Relaxed crystal structures

CuCr2O4 (I41/amd), relaxed in r2SCAN+U+rVV10:
{"group": "I4_1/amd", "origin": 2, "cell": {"a": 6.032, "c": 7.769}, "sites": [["Cu", "4a", 0, 0.75, 0.125], ["Cr", "8d", 0, 0, 0.5], ["O", "16h", 0, 0.0362, 0.2472]]}

CuCr2O4 (I41/amd), relaxed in HSE06+D3:
{"group": "I4_1/amd", "origin": 2, "cell": {"a": 6.014, "c": 7.615}, "sites": [["Cu", "4a", 0, 0.75, 0.125], ["Cr", "8d", 0, 0, 0.5], ["O", "16h", 0, 0.037, 0.243]]}

Na2Cu5Si4O14 (P-1), relaxed in r2SCAN+U+rVV10:
{"group": "P-1", "cell": {"a": 5.644, "b": 7.514, "c": 7.854, "alpha": 65.57, "beta": 89.91, "gamma": 71.95}, "sites": [["Na", "2i", 0.265, 0.8676, 0.4505], ["Cu", "1a", 0, 0, 0], ["Cu", "2i", 0.0809, 0.6002, 0.8192], ["Cu", "2i", 0.3279, 0.5738, 0.2808], ["Si", "2i", 0.1996, 0.2172, 0.5977], ["Si", "2i", 0.4924, 0.7649, 0.8685], ["O", "2i", 0.0097, 0.7945, 0.2557], ["O", "2i", 0.0868, 0.1979, 0.4201], ["O", "2i", 0.2109, 0.347, 0.0457], ["O", "2i", 0.3155, 0.4015, 0.5414], ["O", "2i", 0.3127, 0.7843, 0.0265], ["O", "2i", 0.4103, 0.6378, 0.7662], ["O", "2i", 0.4445, 1.0015, 0.7099]]}

Cu2MoO5 (C2/m), relaxed in r2SCAN+U+rVV10:
{"group": "C2/m", "cell": {"a": 9.477, "b": 6.426, "c": 7.934, "beta": 120.17}, "sites": [["Cu", "4e", 0.25, 0.25, 0], ["Cu", "4i", 0.0545, 0, 0.2007], ["Mo", "4i", 0.41, 0, 0.6883], ["O", "4i", 0.1539, 0, 0.0346], ["O", "4i", 0.256, 0, 0.4414], ["O", "4i", 0.3262, 0, 0.8399], ["O", "8j", 0.0364, 0.2742, 0.7427]]}

Li2Cu5Si4O14 (P-1), relaxed in r2SCAN+U+rVV10:
{"group": "P-1", "cell": {"a": 5.405, "b": 7.328, "c": 7.694, "alpha": 114.22, "beta": 91.04, "gamma": 105.41}, "sites": [["Li", "2i", 0.2341, 0.1099, 0.4493], ["Cu", "1a", 0, 0, 0], ["Cu", "2i", 0.081, 0.3886, 0.8149], ["Cu", "2i", 0.3376, 0.4212, 0.2891], ["Si", "2i", 0.2017, 0.7841, 0.5995], ["Si", "2i", 0.5001, 0.2249, 0.8598], ["O", "2i", 0.0317, 0.1843, 0.2669], ["O", "2i", 0.1099, 0.8245, 0.4204], ["O", "2i", 0.2041, 0.6546, 0.0356], ["O", "2i", 0.2888, 0.5777, 0.5504], ["O", "2i", 0.3034, 0.2275, 0.0177], ["O", "2i", 0.4124, 0.3337, 0.7298], ["O", "2i", 0.4691, 0.9786, 0.7201]]}

Cu2MoO4 (Fddd), relaxed in r2SCAN+U+rVV10:
{"group": "Fddd", "origin": 2, "cell": {"a": 4.724, "b": 10.939, "c": 17.224}, "sites": [["Cu", "16g", 0.125, 0.125, 0.4921], ["Mo", "8a", 0.125, 0.125, 0.125], ["O", "32h", 0.0935, 0.2825, 0.4355]]}
